Relaxed structures: Zr5Si3 on Ga2AsP(001)

The contact is strained to fit the semiconductor's face, in one or more orientations, and the learned potential PET-MAD chose the terminations. DFT then relaxed each cell, with the semiconductor's middle held.

A periodic cell with two interfaces (As30Ga54P30Si25Zr55), relaxed in r2SCAN:
194
Lattice="3.9304 3.9307 0 -11.7912 11.7922 0 0.1916 3.2354 43.2154" pbc="T T T"
As 0 1.965 1.39
As -3.93 5.896 1.39
As 0 5.896 1.39
As -7.861 9.827 1.39
As -3.93 9.827 1.39
As -7.861 13.758 1.39
Ga -1.965 5.896 2.83
Ga 1.965 5.896 2.83
Ga -5.896 9.827 2.83
Ga -1.965 9.827 2.83
Ga -9.826 13.758 2.83
Ga -5.896 13.758 2.83
P -1.965 3.931 4.172
P 1.965 3.931 4.172
P -5.896 7.862 4.172
P -1.965 7.861 4.172
P -9.826 11.792 4.172
P -5.896 11.792 4.172
Ga 0 3.931 5.513
Ga -3.93 7.861 5.513
Ga 0 7.861 5.513
Ga -7.861 11.792 5.513
Ga -3.93 11.792 5.513
Ga -7.861 15.723 5.513
As -0.05 1.97 6.946
As -0.055 5.904 6.917
As -7.793 9.813 6.912
As -7.873 13.768 6.916
As -3.98 5.925 7.013
As -3.854 9.801 7.008
Ga -5.854 13.736 8.239
Ga 1.872 5.969 8.343
Ga -9.851 13.803 8.306
Ga -1.967 6.107 8.408
Ga -5.854 9.614 8.386
Ga -1.955 9.803 8.647
P -5.917 11.722 9.453
P -2.043 4.061 9.563
P -9.769 11.751 9.623
P 1.98 4 9.723
P -2.025 7.85 10.037
P -5.774 7.87 10.056
Ga -4.033 11.742 10.74
Ga -0.231 3.517 10.86
Ga -7.695 12.132 10.855
Ga 0.075 8.477 10.989
Zr -9.831 13.775 11.349
Ga -7.673 15.536 11.325
As 0.948 6.733 12.815
As -6.901 10.694 12.82
As -4.941 12.8 12.813
As -0.971 4.921 12.897
Zr -1.697 7.504 13.022
Zr -6.212 8.143 13.11
Ga -4.17 6.013 13.2
As -3.6 9.503 13.273
Zr -0.388 2.242 13.393
Zr -7.515 13.335 13.367
Si -10.152 12.059 13.509
As 2.247 3.519 13.552
Zr -5.144 10.984 15.004
Zr -2.688 4.542 15.128
Zr 0.713 5.105 15.136
Zr -8.56 10.47 15.092
Zr -3.909 7.753 15.512
Zr -1.938 9.726 15.525
Zr -7.851 15.629 15.717
Zr -9.819 13.665 15.767
Si -1.214 6.991 15.985
Si -6.631 8.558 15.96
Si -0.796 2.646 16.116
Si -7.047 12.898 16.087
Si -4.09 9.895 17.428
Si 1.785 4.049 17.538
Si -3.768 5.667 17.463
Si -9.63 11.498 17.529
Zr -1.007 4.845 17.885
Zr 0.953 6.816 17.889
Zr -6.848 10.711 17.852
Zr -4.863 12.658 17.858
Zr -5.616 7.513 18.431
Zr -2.234 8.045 18.445
Zr 0.283 1.6 18.54
Zr -8.124 13.938 18.528
Si -7.159 9.054 20.149
Zr -4.457 10.281 20.145
Si -1.303 3.191 20.17
Zr 1.377 4.448 20.179
Zr -3.394 5.277 20.155
Si -0.696 6.507 20.165
Zr -9.225 11.104 20.174
Si -6.532 12.356 20.155
Zr -8.108 13.929 21.845
Zr -5.629 7.518 21.884
Zr -2.232 8.048 21.881
Zr -11.518 13.412 21.853
Zr -0.994 4.853 22.426
Zr 0.968 6.808 22.424
Zr -6.855 10.709 22.426
Zr -4.885 12.679 22.427
Si 1.777 4.039 22.838
Si -9.613 11.503 22.84
Si -3.744 5.631 22.86
Si -4.116 9.927 22.867
Si 3.125 6.628 24.239
Si -1.16 6.972 24.305
Si -2.76 12.522 24.322
Si -7.034 12.864 24.257
Zr -3.926 7.78 24.741
Zr -1.962 9.748 24.734
Zr -9.816 13.669 24.672
Zr -7.844 15.626 24.669
Zr 0.722 5.098 25.279
Zr 1.258 8.493 25.333
Zr -5.174 11.003 25.332
Zr -4.636 14.397 25.286
Zr 3.533 6.206 26.852
Zr -1.56 7.367 26.946
Zr -7.432 13.242 26.893
Si -9.519 15.343 26.941
Si -0.31 10.023 27.049
Zr -2.367 12.149 26.979
Si -6.179 15.939 26.967
Si -3.631 9.482 27.055
Zr 0.742 5.112 28.708
Zr -4.605 14.395 28.78
Zr 1.18 8.454 28.902
Zr -5.087 10.945 28.999
Zr -9.846 13.642 29.245
Zr -7.851 15.584 29.237
P 3.151 6.688 29.262
Zr -3.934 7.773 29.335
P -7.008 12.867 29.342
P -1.236 6.92 29.395
Zr -1.959 9.724 29.376
P -2.67 12.499 29.482
P 1.835 4.023 30.943
P -5.775 15.633 30.982
Ga 1.612 6.696 31.29
Ga -6.823 10.312 31.273
Ga 0.05 9.782 31.36
Ga -3.903 10.455 31.59
Zr -5.732 13.149 31.577
Zr -1.387 7.325 31.903
Ga -7.87 15.245 32.194
Ga -0.104 3.302 32.287
As -3.618 12.717 33.211
As -3.625 8.785 33.339
As -7.714 12.973 33.328
As 0.04 5.42 33.474
As 0.169 8.905 33.586
As -7.646 17.082 33.699
Ga -5.57 9.023 34.819
Ga -5.665 13.076 34.796
Ga 2.051 5.281 34.932
Ga -1.823 9.21 34.929
Ga -1.813 5.225 35.012
Ga -9.574 13.064 35.005
P -5.692 11.073 36.146
P -5.664 14.989 36.246
P -1.797 7.213 36.295
P 2.149 7.187 36.322
P -1.786 11.122 36.302
P -9.634 15.07 36.261
Ga 0.192 3.235 37.606
Ga -3.739 7.166 37.606
Ga 0.192 7.166 37.606
Ga -7.669 11.097 37.606
Ga -3.739 11.097 37.606
Ga -7.669 15.028 37.606
As 0.192 5.201 39.044
As -3.739 9.132 39.044
As 0.192 9.132 39.044
As -7.669 13.062 39.044
As -3.739 13.062 39.044
As -7.669 16.993 39.044
Ga -1.774 5.201 40.484
Ga 2.157 5.201 40.484
Ga -5.704 9.131 40.484
Ga -1.774 9.132 40.484
Ga -9.634 13.062 40.484
Ga -5.704 13.062 40.484
P -1.774 7.166 41.826
P 2.157 7.166 41.826
P -5.704 11.097 41.826
P -1.774 11.097 41.826
P -9.634 15.028 41.826
P -5.704 15.028 41.826
Ga 0.192 3.235 43.167
Ga -3.739 7.166 43.167
Ga 0.192 7.166 43.167
Ga -7.669 11.097 43.167
Ga -3.739 11.097 43.167
Ga -7.669 15.028 43.167

A periodic cell with two interfaces (As30Ga54P30Si16Zr43), relaxed in r2SCAN:
173
Lattice="0 7.8615 0 -11.7912 0 0 2.0673 -2.622 39.2976" pbc="T T T"
As -7.861 1.965 1.39
As -3.93 1.965 1.39
As 0 1.965 1.39
As -7.861 5.896 1.39
As -3.93 5.896 1.39
As 0 5.896 1.39
Ga -9.826 1.965 2.83
Ga -5.896 1.965 2.83
Ga -1.965 1.965 2.83
Ga -9.826 5.896 2.83
Ga -5.896 5.896 2.83
Ga -1.965 5.896 2.83
P -9.826 0 4.172
P -5.896 0 4.172
P -1.965 0 4.172
P -9.826 3.931 4.172
P -5.896 3.931 4.172
P -1.965 3.931 4.172
Ga -7.861 0 5.513
Ga -3.93 0 5.513
Ga 0 0 5.513
Ga -7.861 3.931 5.513
Ga -3.93 3.931 5.513
Ga 0 3.931 5.513
As -3.971 5.9 6.92
As -0.029 5.879 6.945
As -7.875 2.01 6.979
As -4.026 1.964 6.973
As 0.006 1.961 6.958
As -7.757 5.9 6.952
Ga -2.011 1.795 8.322
Ga -9.772 5.84 8.265
Ga -9.828 2.129 8.444
Ga -2.053 5.834 8.357
Ga -5.992 2.105 8.527
Ga -5.813 5.946 8.514
P -9.608 0.004 9.492
P -2.064 3.762 9.555
P -2.204 -0.121 9.786
P -5.71 0.153 9.914
P -9.844 4.099 9.935
P -5.999 4.079 9.948
Ga 0.024 -0.131 10.167
Ga -0.27 4.631 10.842
Ga -3.959 3.421 11.01
Ga -7.519 -0.672 11.073
Ga -7.873 4.273 11.629
Zr -9.914 6.522 11.869
Ga -5.093 1.277 12.025
As 0.449 1.113 12.411
Zr -1.236 6.875 12.452
As -2.439 4.538 12.648
As -8.303 0.269 13.662
As -3.084 0.443 13.682
As 0.726 5.027 13.796
As -5.645 5.166 13.776
Zr -9.822 2.62 14.034
Zr -1.036 2.626 14.099
Zr -6.949 2.705 14.101
Zr -4.046 2.914 14.074
Zr -8.341 5.525 14.457
Zr -5.648 -0.147 14.587
Zr -10.98 -0.308 14.865
Zr -3.004 5.826 14.934
Zr -8.404 0.754 16.417
Zr -2.39 0.8 16.35
Si -5.467 1.885 16.364
Si 0.501 1.882 16.371
Si -8.462 3.572 16.352
Si -2.522 3.588 16.375
Zr 0.375 4.648 16.41
Zr -5.55 4.694 16.462
Zr -5.348 -0.226 18.063
Zr -8.492 5.698 18.066
Zr 0.416 -0.168 18.171
Zr -2.455 5.649 18.167
Zr -6.943 2.741 18.65
Zr -9.876 2.745 18.694
Zr -3.998 2.724 18.674
Zr -1.033 2.74 18.667
Si -2.525 0.32 19.029
Si -8.39 0.361 19.101
Si -5.472 5.122 19.122
Si 0.459 5.161 19.057
Si -5.474 1.196 20.534
Si -8.39 4.295 20.531
Si 0.438 1.232 20.624
Si -2.528 4.255 20.593
Zr -9.867 -1.157 20.98
Zr -6.953 -1.181 20.982
Zr -4.009 -1.213 20.988
Zr -1.032 -1.184 20.971
Zr -2.483 1.71 21.441
Zr 0.435 3.779 21.476
Zr -8.487 1.775 21.578
Zr -5.354 3.705 21.571
Si -2.502 -0.368 23.246
Zr -5.66 0.741 23.192
Zr -8.398 4.751 23.208
Si -8.44 -0.319 23.326
Zr 0.397 0.789 23.318
Zr -2.312 4.728 23.263
Si -5.537 5.803 23.289
Si 0.463 5.85 23.268
Zr -3.121 1.867 24.614
Zr 0.928 3.632 24.764
Zr -5.725 3.771 25.162
Zr -8.295 1.624 25.337
Zr -9.882 -1.312 25.586
Zr -6.968 -1.28 25.628
Zr -4.033 -1.165 25.578
Zr -1.035 -1.036 25.553
P -3.132 4.215 25.652
P -5.63 1.147 25.756
P -8.331 4.198 25.764
P 0.85 1.19 25.98
P -2.691 0.651 26.805
Zr -1.176 2.803 26.82
P 0.201 5.009 26.904
Ga -5.393 5.387 27.871
Ga -2.741 5.485 27.93
Ga -9.231 1.187 27.985
Ga -6.536 1.352 27.982
Ga -9.51 5.188 28.1
Ga -1.997 1.044 28.929
As -5.794 3.352 29.312
As -5.874 -0.593 29.446
As -9.693 -0.67 29.542
As -9.657 3.183 29.463
As -1.837 3.384 29.525
As -1.853 -1.063 29.878
Ga -3.918 3.217 30.916
Ga -7.701 3.316 30.93
Ga -3.955 -0.673 31.047
Ga -7.743 -0.646 31.006
Ga 0.19 3.301 30.959
Ga 0.214 -0.68 31.092
P -7.739 1.344 32.321
P -3.843 1.309 32.343
P 0.105 1.334 32.334
P -7.755 5.245 32.337
P -3.878 5.181 32.328
P 0.139 5.207 32.376
Ga -9.724 1.309 33.688
Ga -5.794 1.309 33.688
Ga -1.863 1.309 33.688
Ga -9.724 5.239 33.688
Ga -5.794 5.239 33.688
Ga -1.863 5.239 33.688
As -9.724 -0.657 35.127
As -5.794 -0.657 35.127
As -1.863 -0.657 35.127
As -9.724 3.274 35.127
As -5.794 3.274 35.127
As -1.863 3.274 35.127
Ga -7.759 -0.657 36.566
Ga -3.828 -0.657 36.566
Ga 0.102 -0.657 36.566
Ga -7.759 3.274 36.566
Ga -3.828 3.274 36.566
Ga 0.102 3.274 36.566
P -7.759 1.309 37.908
P -3.828 1.309 37.908
P 0.102 1.309 37.908
P -7.759 5.239 37.908
P -3.828 5.239 37.908
P 0.102 5.239 37.908
Ga -9.724 1.309 39.249
Ga -5.794 1.309 39.249
Ga -1.863 1.309 39.249
Ga -9.724 5.239 39.249
Ga -5.794 5.239 39.249
Ga -1.863 5.239 39.249
